Orthorhombic Mg2Sc4Sn3Si from first principles

Mg2Sc4Sn3Si was modelled from MgSc2Ge2 (P4/mbm; itself a constructed crystal) by replacing Ge by Sn, then replacing 25% of the Sn by Si in an ordered pattern.

The geometry is from r2SCAN (VASP, 450 eV cutoff) under symmetry constraints. Values from PBEsol (GPAW) and the machine-learned potential PET-OMat-S follow a separate relaxation.

Computing times, on virtual CPUs of a shared Intel Xeon server
Method | k-points | One run
r2SCAN (VASP) | 5×5×8 | not given
PBEsol (GPAW) | 5×5×8 | 8.1 min on 8 CPUs
SCAN+rVV10 (VASP) | 5×5×8 | not given
PET-OMat-S | n/a | under 1 s on 1 CPU
One run is the wall time to compute the 10-atom cell from scratch, at fixed geometry with those k-points, plus any analysis of its bands, orbitals and charges, which differs between methods.

Optical values are for the mean permittivity over polarisations, from direct transitions, broadened by 0.1 eV or more, and lack excitons, local fields and phonons. They have a k-mesh of their own (8×8×12), which can leave them a few per cent off. Free electrons have Gaussian fillings of 0.2 eV here, and an assumed damping of 0.1 eV. In tests on known metals, the reflectance of orange or red light was typically 5 points off, but up to 30 in coloured ones such as copper and gold. In tests on known crystals, the index and extinction at 193 nm were typically 0.1 off, and at times 0.6.

Property | r2SCAN | PBEsol | PET-OMat-S
Formation energy (eV/atom) | −0.580 | −0.585 | −0.520
Volume per atom (Å³) | 22.15 | 21.48 | 22.37
Reflectance at 589 nm (%) | 51.5 | 49.0 | n/a
Refractive index at 589 nm | 3.08 | 2.86 | n/a
Extinction coefficient at 193 nm | 2.48 | 2.41 | n/a

It has no band gap in r2SCAN, and the states at the Fermi level are mainly Sc d.

At 0 K, PET-OMat-S finds no imaginary vibration in a supercell of 20 atoms. Its r2SCAN energy of mixing from MgSc2Sn2 and MgSc2Si2 in the P4/mbm structure is +23 meV/atom.

The crystal is orthorhombic (Amm2). Its primitive cell in JSON:
{"lattice_angstrom": [[0.0, 5.1586, -5.1948], [0.0, 5.1586, 5.1948], [4.1322, 0.0, 0.0]], "species": ["Mg", "Mg", "Sc", "Sc", "Sc", "Sc", "Si", "Sn", "Sn", "Sn"], "fractional": [[0.0088, 0.9972, 0.5], [0.4972, 0.5088, 0.5], [0.1879, 0.6879, 0.0], [0.8251, 0.3251, 0.0], [0.3234, 0.157, 0.0], [0.657, 0.8234, 0.0], [0.3706, 0.8706, 0.5], [0.6257, 0.1257, 0.5], [0.1357, 0.3685, 0.5], [0.8685, 0.6357, 0.5]]}